Relaxed point defects in ZnMoTeO6 (P21212)

Each is one defect in a periodic cell, named by the atoms that it adds and removes. Nearby atoms may have rearranged, and its site needn't be the most stable one. Unless it was free, the lattice is the bulk crystal's, which may come from another functional.

O in place of one Te atom (Mo8O49Te7Zn8, charge -2), loosely relaxed in r2SCAN+rVV10:
72
Lattice="0 5.2413 -8.812 0 5.2413 8.812 10.0372 5.2413 0" pbc="T T T"
Zn 0.071 5.281 -8.51
O 3.952 6.976 -7.949
O 6.092 8.83 -7.851
O 1.486 5.955 -7.176
O 8.927 9.651 -6.918
Te 4.975 7.864 -6.626
Mo 2.552 5.206 -6.035
Mo 7.591 10.528 -5.977
O 3.327 6.434 -5.075
O 1.682 4.105 -5.018
O 6.77 9.37 -5.01
O 8.283 11.627 -4.888
O 0.754 6.694 -3.766
O 5.818 6.724 -3.751
O 9.261 8.991 -3.828
O 4.279 8.97 -3.737
Mo 10.029 7.865 -2.796
Mo 10.03 13.104 -2.788
Mo 5.046 7.841 -2.708
Te 2.487 5.211 -2.156
Te 7.54 5.269 -2.158
Te 2.514 10.436 -2.215
Te 7.513 10.527 -2.214
O 1.322 3.522 -1.871
O 8.695 6.959 -1.887
O 3.71 6.917 -1.806
O 1.333 8.748 -1.85
O 6.352 8.809 -1.829
O 8.693 12.215 -1.849
O 8.684 9.597 -1.054
O 3.634 4.282 -0.956
O 1.398 6.09 -0.876
O 6.403 6.191 -0.943
O 3.619 9.56 -0.936
O 6.415 11.396 -0.927
Zn 2.529 7.808 -0.192
Zn 7.496 13.157 -0.194
Zn 2.385 2.482 -0.121
Zn 7.636 8 -0.12
Zn 5.013 5.238 0.206
Zn 5.013 10.479 0.231
Zn 9.956 10.446 0.293
O 0.914 3.439 0.844
O 9.19 7.099 0.756
O 3.942 6.891 0.947
O 1.122 8.66 0.912
O 6.078 8.742 0.876
O 8.898 12.301 0.912
O 0.005 2.629 1.624
O 8.535 9.759 1.618
O 3.679 4.252 1.826
O 6.342 6.216 1.839
O 3.878 9.496 1.849
O 1.084 6.082 1.9
O 6.142 11.458 1.855
Te 5.045 7.848 2.189
Te 10.029 13.1 2.195
Mo 2.41 5.158 2.818
Mo 7.471 10.5 2.771
O 6.702 9.269 3.732
O 3.242 6.309 3.782
O 8.348 11.597 3.785
O 1.724 4.066 3.919
O 0.767 6.733 4.996
O 4.211 8.998 5.049
O 9.263 9.023 5.04
O 5.743 6.747 5.075
Mo 4.978 7.884 6.1
O 3.673 6.912 6.971
O 6.317 8.798 7.009
O 1.357 6.121 7.772
O 8.639 9.631 7.927

O in place of one Te atom (Mo8O49Te7Zn8, charge -4), loosely relaxed in r2SCAN+rVV10:
72
Lattice="0 5.2413 -8.812 0 5.2413 8.812 10.0372 5.2413 0" pbc="T T T"
Zn 0.1 5.175 -8.553
O 4.068 6.986 -7.879
O 6.207 8.786 -7.942
O 1.561 6.267 -7.072
O 8.994 9.679 -6.893
Te 5.157 7.924 -6.606
Mo 7.606 10.686 -6.17
Mo 2.547 5.342 -5.956
O 6.844 9.39 -5.268
O 1.583 4.25 -5.01
O 8.2 11.729 -4.965
O 3.412 6.426 -4.911
O 0.798 6.738 -3.793
O 5.948 6.797 -3.848
O 9.241 8.989 -3.678
O 4.489 9.057 -3.637
Mo 0.029 7.868 -2.781
Mo 0.008 2.629 -2.651
Mo 5.157 7.792 -2.697
Te 2.507 5.227 -2.158
Te 7.545 5.251 -2.205
Te 7.526 10.469 -2.197
O 3.67 6.98 -1.956
O 1.339 8.827 -1.86
O 8.723 12.174 -1.893
O 8.715 6.91 -1.827
O 1.298 3.561 -1.72
O 6.45 8.747 -1.735
O 6.188 6.091 -1.205
O 3.779 4.375 -1.073
O 1.396 6.2 -0.952
O 8.742 9.622 -0.989
O 3.621 9.627 -0.896
O 6.461 11.333 -0.892
Zn 2.473 7.897 -0.245
Zn 7.562 13.101 -0.239
Zn 5.031 5.257 0.23
Zn 7.707 8.326 0.169
Zn 2.255 2.389 0.285
Zn 5.006 10.488 0.329
Zn 0.072 5.174 0.352
O 3.886 7.009 0.784
O 7.945 6.569 0.924
O 9.387 6.864 0.856
O 1.092 8.722 0.924
O 1.565 4.004 1.02
O 5.997 8.813 1.039
O 8.894 12.288 0.953
O 8.653 9.527 1.654
O 3.972 4.264 1.887
O 0.963 6.157 1.946
O 3.733 9.563 1.881
O 6.295 11.415 1.884
O 5.904 6.102 1.968
Te 4.859 7.78 2.225
Te 10.023 13.114 2.24
Mo 2.359 4.971 2.573
Mo 7.558 10.39 2.77
O 3.129 6.364 3.355
O 6.76 9.288 3.835
O 8.466 11.479 3.758
O 1.864 4.013 3.886
O 4.171 9 4.984
O 9.309 9.012 5.026
O 5.619 6.705 5.063
O 0.841 6.788 5.122
Mo 4.953 7.919 6.067
Te 2.578 5.286 6.619
O 6.394 8.715 6.892
O 3.688 6.97 7.008
O 1.414 6.155 7.844
O 8.632 9.565 7.865

O in place of one Te atom (Mo8O49Te7Zn8, charge +1, atomic moments summing to 0.9 μB), loosely relaxed in r2SCAN+rVV10:
72
Lattice="0 5.2413 -8.812 0 5.2413 8.812 10.0372 5.2413 0" pbc="T T T"
O 3.93 6.939 -8.01
O 6.071 8.856 -7.944
O 1.5 5.96 -7.2
O 8.707 9.546 -6.999
Te 4.97 7.873 -6.739
Mo 2.77 5.53 -6.134
Mo 7.246 10.141 -6.141
O 3.803 6.987 -5.444
O 6.135 8.796 -5.414
O 2.001 4.619 -4.938
O 7.916 11.022 -4.888
O 0.731 6.75 -3.825
O 9.292 8.971 -3.824
O 5.77 6.688 -3.612
O 4.203 8.941 -3.584
Mo 0.016 2.597 -2.802
Mo 10.023 13.123 -2.797
Mo 5.021 7.823 -2.582
Te 7.541 5.268 -2.191
Te 2.541 10.417 -2.241
Te 2.456 5.224 -2.091
Te 7.536 10.521 -2.145
O 8.722 6.944 -1.875
O 1.334 8.761 -1.859
O 1.322 3.528 -1.848
O 6.336 8.826 -1.751
O 8.72 12.188 -1.827
O 3.722 6.873 -1.639
O 8.672 9.569 -0.957
O 3.568 4.282 -0.858
O 6.459 6.214 -0.911
O 3.593 9.553 -0.899
O 6.452 11.416 -0.863
O 1.354 6.089 -0.815
Zn 2.465 2.502 -0.318
Zn 2.515 7.822 -0.161
Zn 7.566 7.941 -0.211
Zn 7.557 13.167 -0.238
Zn 4.974 5.326 0.116
Zn 5.045 10.443 0.149
Zn 0.145 10.39 0.163
Zn 9.901 10.517 0.305
O 9.252 7.096 0.755
O 0.931 3.372 0.895
O 1.051 8.669 0.878
O 6.11 8.762 0.943
O 8.863 12.254 1.006
O 3.901 6.902 1.068
O 0.013 2.601 1.578
O 6.295 6.167 1.802
O 8.638 9.751 1.755
O 1.124 6.118 1.94
O 3.893 9.561 1.867
O 3.786 4.163 1.974
O 6.123 11.59 1.963
Te 0.019 7.83 2.218
Te 5.056 7.88 2.246
Mo 7.519 10.573 2.813
Mo 2.464 5.191 2.867
O 6.729 9.385 3.78
O 8.392 11.665 3.831
O 1.712 4.122 3.925
O 3.288 6.303 3.855
O 0.831 6.769 4.96
O 5.783 6.765 5.048
O 9.217 9.015 5.038
O 4.242 9.024 5.059
Mo 5.015 7.89 6.075
O 3.71 6.899 6.939
O 6.332 8.822 6.999
O 1.369 6.137 7.743
O 8.66 9.615 7.891

O in place of one Te atom (Mo8O49Te7Zn8, charge -1, atomic moments summing to 0.9 μB), loosely relaxed in r2SCAN+rVV10:
72
Lattice="0 5.2413 -8.812 0 5.2413 8.812 10.0372 5.2413 0" pbc="T T T"
O 3.913 6.958 -7.915
O 6.072 8.827 -7.856
O 1.391 5.955 -7.108
O 8.932 9.639 -6.926
Te 4.971 7.862 -6.618
Mo 2.541 5.196 -6.033
Mo 7.599 10.531 -5.984
O 3.295 6.408 -5.055
O 1.719 4.065 -5.011
O 6.769 9.387 -5.013
O 8.319 11.64 -4.923
O 0.759 6.698 -3.775
O 5.79 6.716 -3.754
O 4.247 8.957 -3.755
O 9.276 9.001 -3.806
Mo 10.028 7.862 -2.781
Mo 10.03 13.101 -2.795
Mo 5.02 7.837 -2.722
Te 2.48 5.211 -2.162
Te 7.545 5.268 -2.163
Te 2.513 10.424 -2.223
Te 7.512 10.538 -2.224
O 6.336 8.813 -1.851
O 1.326 3.506 -1.841
O 3.692 6.905 -1.803
O 8.692 6.973 -1.847
O 1.323 8.754 -1.841
O 8.701 12.205 -1.84
O 8.656 9.598 -1.024
O 3.618 4.278 -0.947
O 1.383 6.079 -0.872
O 6.408 6.198 -0.944
O 3.623 9.552 -0.946
O 6.405 11.407 -0.943
Zn 2.484 2.498 -0.241
Zn 2.542 7.803 -0.19
Zn 7.543 7.982 -0.24
Zn 7.486 13.159 -0.189
Zn 5.011 5.239 0.214
Zn 5.012 10.482 0.227
Zn 0.147 10.394 0.269
Zn 9.883 10.564 0.266
O 0.88 3.377 0.843
O 9.189 7.122 0.799
O 1.137 8.647 0.932
O 6.113 8.764 0.898
O 8.891 12.313 0.93
O 3.955 6.894 0.952
O 0.002 2.619 1.579
O 8.632 9.757 1.689
O 3.668 4.252 1.826
O 6.36 6.227 1.824
O 3.876 9.498 1.839
O 6.15 11.462 1.839
O 1.09 6.083 1.892
Te 5.055 7.856 2.193
Te 10.032 13.099 2.226
Mo 2.421 5.178 2.829
Mo 7.485 10.514 2.77
O 6.731 9.301 3.749
O 3.251 6.323 3.799
O 8.313 11.639 3.792
O 1.705 4.07 3.894
O 0.746 6.718 5.014
O 9.263 9.014 5.031
O 5.777 6.758 5.061
O 4.236 9.001 5.056
Mo 5.005 7.882 6.091
O 3.688 6.905 6.96
O 6.333 8.811 7.011
O 1.375 6.118 7.796
O 8.646 9.64 7.935

O in place of one Te atom (Mo8O49Te7Zn8, charge -3, atomic moments summing to 0.9 μB), loosely relaxed in r2SCAN+rVV10:
72
Lattice="0 5.2413 -8.812 0 5.2413 8.812 10.0372 5.2413 0" pbc="T T T"
O 4.048 6.983 -7.872
O 6.231 8.801 -7.853
O 1.495 6.226 -7.051
O 8.947 9.71 -6.961
Te 5.131 7.895 -6.577
Mo 7.564 10.588 -6.115
Mo 2.51 5.311 -5.933
O 6.895 9.346 -5.122
O 1.572 4.245 -4.95
O 8.227 11.703 -5.017
O 3.402 6.415 -4.939
O 0.798 6.748 -3.798
O 5.924 6.769 -3.781
O 4.463 9.049 -3.66
O 9.26 9.018 -3.712
Mo 0.032 7.892 -2.804
Mo 0.007 2.658 -2.683
Mo 5.133 7.818 -2.683
Te 7.541 5.276 -2.205
Te 2.579 10.522 -2.194
Te 7.538 10.538 -2.236
Te 2.505 5.211 -2.146
O 8.707 6.938 -1.863
O 3.683 6.977 -1.922
O 8.707 12.216 -1.917
O 1.331 8.825 -1.836
O 1.304 3.55 -1.705
O 6.431 8.795 -1.737
O 3.781 4.359 -1.058
O 6.293 6.135 -1.08
O 8.742 9.65 -1.039
O 1.41 6.176 -0.919
O 3.636 9.609 -0.906
O 6.467 11.368 -0.906
Zn 2.485 7.871 -0.238
Zn 7.543 13.132 -0.23
Zn 7.531 8.409 0.019
Zn 5.033 5.241 0.235
Zn 0.167 10.27 0.234
Zn 2.244 2.376 0.284
Zn 4.994 10.511 0.3
Zn 0.06 5.135 0.354
O 9.496 6.9 0.569
O 3.902 6.976 0.805
O 8.876 12.281 0.934
O 8.213 6.831 0.968
O 1.109 8.664 0.968
O 1.566 3.991 1.053
O 5.946 8.843 1.052
O 8.61 9.51 1.604
O 3.994 4.274 1.906
O 6.054 6.157 1.901
O 3.693 9.507 1.907
O 6.255 11.405 1.878
O 0.906 6.122 1.981
Te 4.833 7.795 2.243
Te 9.995 13.046 2.255
Mo 2.354 4.948 2.589
Mo 7.532 10.368 2.741
O 3.092 6.365 3.349
O 8.453 11.462 3.713
O 6.755 9.258 3.81
O 1.881 3.977 3.895
O 4.168 8.986 4.999
O 9.333 9.038 4.995
O 5.646 6.716 5.088
O 0.835 6.797 5.111
Mo 4.955 7.923 6.089
O 6.367 8.754 6.936
O 3.687 6.953 7.019
O 1.423 6.127 7.869
O 8.642 9.589 7.862

O in place of one Mo atom (Mo7O49Te8Zn8, charge +2, atomic moments summing to 1.7 μB), loosely relaxed in r2SCAN+rVV10:
72
Lattice="0 5.2413 -8.812 0 5.2413 8.812 10.0372 5.2413 0" pbc="T T T"
Zn 9.986 10.564 -8.539
O 3.959 6.924 -7.893
O 6.194 8.766 -7.911
O 8.894 9.616 -6.86
O 1.207 6.519 -6.744
Te 5.068 7.885 -6.665
Mo 2.516 5.333 -6.015
Mo 7.48 10.465 -5.983
O 6.633 9.272 -5.087
O 1.696 4.236 -5.003
O 3.301 6.376 -4.929
O 8.185 11.383 -4.768
O 0.645 6.707 -3.907
O 5.494 7.239 -3.813
O 0.043 7.804 -3.753
O 9.521 8.406 -3.795
O 3.664 9.491 -3.374
Mo 0.26 2.275 -2.598
Mo 4.757 8.181 -2.63
Te 2.548 5.28 -2.206
Te 7.581 10.509 -2.14
Te 2.447 10.396 -1.998
O 1.366 3.515 -1.901
O 1.364 8.932 -1.841
O 3.735 6.946 -1.747
O 6.145 8.873 -1.749
O 8.908 6.83 -1.647
O 8.666 12.028 -1.576
O 3.733 4.245 -1.114
O 1.509 6.088 -0.876
O 6.447 6.192 -0.935
O 8.537 9.485 -0.857
O 6.365 11.432 -0.936
O 3.672 9.563 -0.787
Zn 2.622 2.647 -0.214
Zn 2.339 7.9 -0.248
Zn 7.563 13.086 -0.229
Zn 7.533 7.838 -0.111
Zn 9.897 10.705 0.016
Zn 5.064 5.25 0.159
Zn 5.06 10.458 0.298
O 1.137 3.674 0.682
O 3.809 6.926 1.03
O 6.107 8.772 0.99
O 1.125 8.947 1.029
O 8.888 12.263 1.052
O 8.946 7.058 1.166
O 3.861 4.327 1.6
O 1.214 6.297 1.712
O 8.989 9.661 1.836
O 6.225 6.214 1.863
O 6.266 11.456 1.928
O 3.834 9.604 1.951
Te 0.173 2.903 2.077
Te 4.988 7.852 2.228
Te 0.005 7.982 2.231
Mo 2.514 5.274 2.436
Mo 7.593 10.501 2.811
O 1.588 3.895 3.2
O 3.21 6.189 3.663
O 9.336 8.261 3.829
O 6.78 9.368 3.781
O 8.347 11.53 3.929
O 4.22 8.899 4.977
O 5.755 6.713 5.061
O 1.266 6.138 5.474
Mo 4.971 7.834 6.065
Te 7.549 10.42 6.717
O 3.594 6.767 6.834
O 6.333 8.802 6.927
O 1.435 6.238 8.06
O 8.547 9.584 8.063

O in place of one Mo atom (Mo7O49Te8Zn8, charge -2), loosely relaxed in r2SCAN+rVV10:
72
Lattice="0 5.2413 -8.812 0 5.2413 8.812 10.0372 5.2413 0" pbc="T T T"
O 3.913 6.952 -7.872
O 6.159 8.76 -7.871
O 1.189 6.138 -7.053
O 8.916 9.555 -6.906
Te 5.022 7.873 -6.636
Mo 2.469 5.244 -6.069
Mo 7.551 10.5 -6.104
O 3.169 6.445 -5.068
O 6.785 9.368 -5.08
O 8.285 11.631 -5.056
O 1.658 4.207 -4.974
O 5.81 6.68 -3.826
O 0.668 6.991 -3.848
O 4.295 8.982 -3.808
O 9.253 8.955 -3.742
O 10.036 13.098 -3.168
Mo 5.052 7.829 -2.786
Mo 0 2.616 -2.688
Te 2.492 5.31 -2.163
Te 2.412 10.358 -2.135
Te 7.629 10.62 -2.136
O 1.323 3.61 -1.851
O 3.686 6.961 -1.853
O 8.714 6.876 -1.839
O 6.305 8.705 -1.84
O 8.752 12.007 -1.553
O 1.27 8.992 -1.521
O 3.677 4.349 -1.026
O 6.35 6.139 -1.026
O 8.652 9.46 -0.962
O 3.666 9.604 -0.905
O 6.374 11.367 -0.904
O 1.511 6.11 -0.772
Zn 2.543 2.637 -0.276
Zn 7.495 7.858 -0.273
Zn 2.451 7.888 -0.242
Zn 7.588 13.076 -0.239
Zn 0.167 10.255 0.046
Zn 9.903 10.655 0.084
Zn 5.017 5.24 0.189
Zn 5.021 10.483 0.208
O 1.147 3.545 0.895
O 8.865 6.938 0.909
O 3.879 6.965 0.939
O 6.125 8.778 0.949
O 1.175 8.738 1.133
O 8.875 12.212 1.118
O 3.829 4.314 1.782
O 6.202 6.165 1.785
O 8.843 9.572 1.783
O 1.124 6.152 1.91
O 3.831 9.56 1.896
O 6.201 11.404 1.896
Te 10.034 7.853 2.07
Te 5.014 7.848 2.178
Te 10.035 13.097 2.337
Mo 2.487 5.216 2.719
Mo 7.556 10.471 2.751
O 3.255 6.35 3.739
O 1.756 4.081 3.763
O 6.849 9.282 3.761
O 8.365 11.517 3.838
O 5.751 6.749 5.002
O 9.366 8.719 4.962
O 4.214 9.04 4.979
O 0.775 6.754 5.069
Mo 4.984 7.9 6.019
Te 7.54 10.419 6.655
O 3.737 7.016 6.966
O 6.339 8.774 6.958
O 1.388 6.284 7.839
O 8.512 9.618 8.052

O in place of one Mo atom (Mo7O49Te8Zn8, charge -4, atomic moments summing to 1.7 μB), loosely relaxed in r2SCAN+rVV10:
72
Lattice="0 5.2413 -8.812 0 5.2413 8.812 10.0372 5.2413 0" pbc="T T T"
O 3.938 6.912 -7.895
O 6.23 8.734 -7.776
O 1.142 6.045 -6.994
O 8.929 9.541 -6.859
Te 5.019 7.821 -6.637
Mo 2.476 5.135 -6.095
Mo 7.535 10.468 -6.093
O 3.234 6.325 -5.123
O 8.225 11.653 -5.079
O 1.804 3.999 -5.002
O 6.775 9.371 -5.033
O 4.326 9.077 -3.876
O 5.782 6.733 -3.781
O 9.217 8.961 -3.788
O 0.856 6.187 -3.409
Mo 5.021 7.938 -2.793
Mo 9.991 7.889 -2.702
Te 2.209 5.467 -2.452
Te 7.47 5.245 -2.113
Te 2.337 10.348 -2.147
Te 7.611 10.734 -2.132
O 3.614 7.111 -1.956
O 1.239 3.632 -1.863
O 8.667 6.972 -1.793
O 6.292 8.794 -1.827
O 8.742 12.103 -1.495
O 1.206 8.985 -1.429
O 3.972 3.946 -1.06
O 6.3 6.205 -0.974
O 3.66 9.616 -0.97
O 8.632 9.565 -0.947
O 6.37 11.407 -0.844
O 1.632 6.02 -0.699
Zn 2.583 2.691 -0.354
Zn 2.45 7.843 -0.292
Zn 7.53 7.935 -0.278
Zn 7.575 13.152 -0.224
Zn 9.868 10.915 -0.095
Zn 0.199 10.176 0.032
Zn 4.937 5.155 0.083
Zn 5.004 10.457 0.17
O 3.903 6.937 0.889
O 8.871 6.985 0.943
O 1.26 3.457 1
O 6.151 8.756 0.964
O 8.873 12.234 1.147
O 1.19 8.683 1.181
O 3.856 4.283 1.752
O 6.181 6.127 1.793
O 3.831 9.512 1.808
O 8.897 9.576 1.84
O 6.184 11.346 1.909
O 1.093 6.11 1.952
Te 0.036 2.577 2.117
Te 5.027 7.79 2.155
Te 0.008 7.822 2.396
Mo 2.489 5.147 2.678
Mo 7.573 10.461 2.753
O 1.83 3.994 3.746
O 3.271 6.301 3.671
O 6.889 9.271 3.774
O 8.297 11.596 3.817
O 4.272 9.051 4.935
O 9.529 9.457 4.952
O 0.739 6.751 5.083
O 5.788 6.845 5.267
O 9.554 8.298 5.345
Mo 4.865 8.021 6.168
O 3.555 6.905 6.789
O 6.427 8.831 6.974
O 1.361 6.279 7.864
O 8.481 9.724 8.101

O in place of one Mo atom (Mo7O49Te8Zn8, charge -6), loosely relaxed in r2SCAN+rVV10:
72
Lattice="0 5.2413 -8.812 0 5.2413 8.812 10.0372 5.2413 0" pbc="T T T"
Zn 10.036 10.401 -8.571
O 4.089 7.036 -8.009
O 6.311 8.729 -7.779
O 1.321 6.148 -7.102
O 8.922 9.657 -6.813
Te 5.152 7.713 -6.608
Mo 7.513 10.566 -6.003
Mo 2.156 5.433 -5.633
O 3.646 6.284 -5.249
O 6.778 9.442 -4.933
O 1.101 6.074 -4.419
O 5.718 6.717 -3.67
O 4.201 8.927 -3.729
O 9.383 9.078 -3.723
Mo 10.033 7.872 -2.689
Mo 5.002 7.863 -2.639
Te 2.292 10.122 -2.26
Te 7.664 10.629 -2.112
Te 2.547 5.217 -2.012
O 8.693 6.885 -1.887
O 6.358 8.776 -1.871
O 1.375 3.442 -1.761
O 1.408 8.577 -1.803
O 3.705 6.853 -1.718
O 8.813 11.957 -1.399
O 3.685 9.504 -1.075
O 8.676 9.403 -0.998
O 3.755 4.261 -0.927
O 6.372 6.169 -0.935
O 6.367 11.321 -0.902
O 1.533 5.948 -0.616
Zn 2.469 2.397 -0.198
Zn 2.388 7.845 -0.2
Zn 7.443 7.797 -0.214
Zn 7.656 13.086 -0.18
Zn 9.793 10.733 0.122
Zn 4.928 10.462 0.186
Zn 5.172 5.167 0.283
O 5.995 8.707 0.847
O 1.198 3.508 0.938
O 8.933 6.96 0.894
O 0.862 8.604 0.85
O 3.711 6.962 1.076
O 8.8 12.124 1.325
O 8.811 9.521 1.677
O 3.747 9.642 1.702
O 3.949 4.345 1.795
O 6.222 6.141 1.853
O 6.271 11.358 1.901
O 1.147 6.182 2.022
Te 9.999 7.963 2.136
Te 4.76 8.131 2.174
Te 0.061 7.886 2.394
Mo 2.603 5.225 2.692
Mo 7.732 10.56 2.959
O 1.901 8.903 3.402
O 1.91 3.979 3.643
O 3.322 6.272 3.83
O 8.229 6.549 3.782
O 6.669 9.489 3.794
O 9.278 9.701 3.975
O 8.033 11.902 3.997
O 0.751 6.79 5.047
O 5.723 6.747 5.062
O 4.175 9.04 5.133
O 9.308 9.654 5.408
Mo 4.951 7.849 6.128
Te 7.567 10.408 6.562
O 3.67 6.936 6.978
O 6.343 8.688 7.028
O 1.343 6.006 7.838
O 8.526 9.645 7.999

O in place of one Mo atom (Mo7O49Te8Zn8, charge +3, atomic moments summing to 0.9 μB), loosely relaxed in r2SCAN+rVV10:
72
Lattice="0 5.2413 -8.812 0 5.2413 8.812 10.0372 5.2413 0" pbc="T T T"
Zn 9.999 10.527 -8.567
O 3.926 6.907 -7.873
O 6.173 8.767 -7.946
O 8.916 9.622 -6.907
O 1.191 6.497 -6.766
Te 5.076 7.877 -6.687
Mo 2.526 5.339 -6.026
Mo 7.533 10.52 -6.002
O 6.726 9.323 -5.092
O 1.676 4.25 -5.029
O 3.309 6.374 -4.93
O 8.266 11.467 -4.813
O 0.797 6.868 -3.921
O 5.516 7.279 -3.85
O 9.553 8.377 -3.822
O 0.002 7.806 -3.62
O 3.644 9.498 -3.384
Mo 4.758 8.179 -2.652
Mo 0.268 2.257 -2.606
Te 2.574 5.249 -2.219
Te 7.536 5.209 -2.108
Te 7.56 10.552 -2.088
Te 2.458 10.406 -2.032
O 1.37 3.492 -1.901
O 1.386 8.886 -1.873
O 3.76 6.924 -1.778
O 6.115 8.891 -1.748
O 8.919 6.887 -1.62
O 8.711 12.025 -1.593
O 3.748 4.22 -1.118
O 6.287 11.468 -0.97
O 1.548 6.072 -0.884
O 6.447 6.21 -0.927
O 3.614 9.523 -0.789
O 8.471 9.53 -0.765
Zn 7.562 13.097 -0.264
Zn 2.615 2.644 -0.21
Zn 2.391 7.849 -0.234
Zn 7.501 7.851 -0.092
Zn 9.923 10.701 -0.025
Zn 5.064 5.247 0.157
Zn 5.043 10.451 0.282
O 1.108 3.657 0.683
O 3.819 6.918 1.012
O 6.097 8.787 1.015
O 1.124 8.895 0.971
O 8.877 12.229 1.015
O 8.893 7.065 1.25
O 3.808 4.315 1.584
O 1.206 6.272 1.701
O 6.221 6.212 1.865
O 3.818 9.582 1.947
O 6.235 11.453 1.902
O 9.015 9.637 1.988
Te 0.176 2.886 2.092
Te 4.978 7.843 2.235
Te 10.029 13.214 2.185
Mo 2.483 5.238 2.436
Mo 7.555 10.515 2.823
O 1.532 3.841 3.22
O 3.19 6.157 3.649
O 6.76 9.392 3.819
O 8.273 11.587 3.918
O 9.4 8.357 4.116
O 5.781 6.705 5.048
O 4.217 8.859 4.983
O 1.255 6.073 5.467
Mo 4.995 7.812 6.067
O 3.597 6.746 6.83
O 6.355 8.823 6.892
O 1.433 6.203 8.043
O 8.559 9.599 8.021

O in place of one Mo atom (Mo7O49Te8Zn8, charge +1, atomic moments summing to 0.8 μB), loosely relaxed in r2SCAN+rVV10:
72
Lattice="0 5.2413 -8.812 0 5.2413 8.812 10.0372 5.2413 0" pbc="T T T"
Zn 9.987 10.562 -8.531
O 3.946 6.917 -7.887
O 6.19 8.769 -7.921
O 8.888 9.615 -6.853
O 1.196 6.513 -6.737
Te 5.075 7.882 -6.68
Mo 2.519 5.347 -6.006
Mo 7.473 10.461 -5.983
O 6.615 9.275 -5.088
O 1.714 4.247 -4.985
O 3.302 6.396 -4.924
O 8.191 11.371 -4.769
O 0.676 6.704 -3.919
O 5.524 7.202 -3.823
O 0.051 7.783 -3.761
O 9.527 8.435 -3.779
O 3.651 9.487 -3.368
Mo 4.758 8.146 -2.651
Mo 0.259 2.278 -2.592
Te 2.566 5.266 -2.184
Te 7.612 10.608 -2.109
Te 2.431 10.375 -2.002
O 1.372 3.506 -1.883
O 1.333 8.924 -1.859
O 8.899 6.849 -1.652
O 3.741 6.913 -1.744
O 6.083 8.789 -1.719
O 8.771 11.97 -1.562
O 3.743 4.23 -1.087
O 6.258 11.464 -1.021
O 6.459 6.167 -0.922
O 1.548 6.073 -0.839
O 3.626 9.546 -0.768
O 8.486 9.49 -0.824
Zn 7.614 13.083 -0.263
Zn 2.619 2.635 -0.216
Zn 2.334 7.901 -0.249
Zn 7.508 7.86 -0.132
Zn 9.84 10.813 -0.067
Zn 5.074 5.242 0.167
Zn 5.068 10.457 0.237
O 1.161 3.673 0.691
O 3.808 6.932 1.042
O 6.091 8.778 0.992
O 1.119 8.944 1.036
O 8.876 12.269 1.122
O 8.943 7.068 1.15
O 3.861 4.334 1.621
O 1.215 6.312 1.722
O 8.998 9.675 1.832
O 6.226 6.224 1.869
O 6.277 11.46 1.909
O 3.83 9.609 1.97
Te 0.168 2.911 2.06
Te 4.983 7.866 2.237
Te 0.016 7.984 2.261
Mo 2.507 5.279 2.441
Mo 7.614 10.529 2.797
O 1.581 3.905 3.207
O 3.197 6.199 3.67
O 9.335 8.246 3.809
O 6.795 9.389 3.757
O 8.364 11.547 3.933
O 5.753 6.716 5.005
O 4.231 8.885 5.034
O 1.241 6.14 5.467
Mo 4.998 7.784 6.081
Te 7.557 10.416 6.713
O 3.578 6.743 6.817
O 6.364 8.796 6.897
O 1.424 6.23 8.056
O 8.57 9.598 8.052

O in place of one Mo atom (Mo7O49Te8Zn8, charge -1, atomic moments summing to 0.9 μB), loosely relaxed in r2SCAN+rVV10:
72
Lattice="0 5.2413 -8.812 0 5.2413 8.812 10.0372 5.2413 0" pbc="T T T"
O 3.912 6.949 -7.877
O 6.156 8.761 -7.876
O 1.188 6.15 -7.047
O 8.914 9.553 -6.917
Te 5.02 7.875 -6.633
Mo 2.477 5.249 -6.073
Mo 7.552 10.502 -6.098
O 3.174 6.442 -5.062
O 6.781 9.373 -5.077
O 8.294 11.63 -5.051
O 1.666 4.199 -4.992
O 5.803 6.706 -3.823
O 0.678 7.004 -3.806
O 4.277 8.994 -3.78
O 9.248 8.962 -3.744
O 0.008 7.869 -3.123
Mo 5.055 7.842 -2.775
Mo 0.001 2.615 -2.705
Te 2.488 5.295 -2.173
Te 2.433 10.389 -2.151
Te 7.61 10.59 -2.151
O 3.697 6.954 -1.853
O 6.329 8.754 -1.852
O 1.323 3.598 -1.847
O 8.715 6.886 -1.838
O 8.688 12.038 -1.568
O 1.332 8.956 -1.537
O 3.68 4.327 -1.039
O 6.353 6.157 -1.034
O 8.652 9.487 -0.961
O 3.663 9.605 -0.91
O 6.371 11.364 -0.912
O 1.499 6.111 -0.789
Zn 2.538 2.638 -0.258
Zn 7.496 7.862 -0.259
Zn 2.475 7.874 -0.23
Zn 7.559 13.087 -0.233
Zn 0.118 10.319 0.086
Zn 9.942 10.605 0.125
Zn 5.017 5.239 0.178
Zn 5.02 10.481 0.229
O 1.14 3.542 0.904
O 8.866 6.941 0.919
O 3.881 6.96 0.938
O 6.123 8.779 0.946
O 1.163 8.753 1.083
O 8.88 12.204 1.072
O 3.826 4.309 1.776
O 6.205 6.169 1.783
O 8.845 9.563 1.793
O 1.125 6.158 1.902
O 3.832 9.56 1.881
O 6.2 11.401 1.88
Te 10.033 7.853 2.093
Te 5.016 7.843 2.184
Te 10.033 13.1 2.299
Mo 2.489 5.215 2.721
Mo 7.548 10.467 2.75
O 3.266 6.339 3.743
O 1.753 4.08 3.761
O 6.846 9.284 3.768
O 8.358 11.526 3.821
O 5.766 6.732 5.03
O 9.379 8.731 5.002
O 4.221 9.008 4.982
O 0.786 6.748 5.064
Mo 4.98 7.88 6.031
Te 7.542 10.432 6.644
O 3.706 6.961 6.954
O 6.329 8.777 6.957
O 1.383 6.258 7.836
O 8.527 9.61 8.026
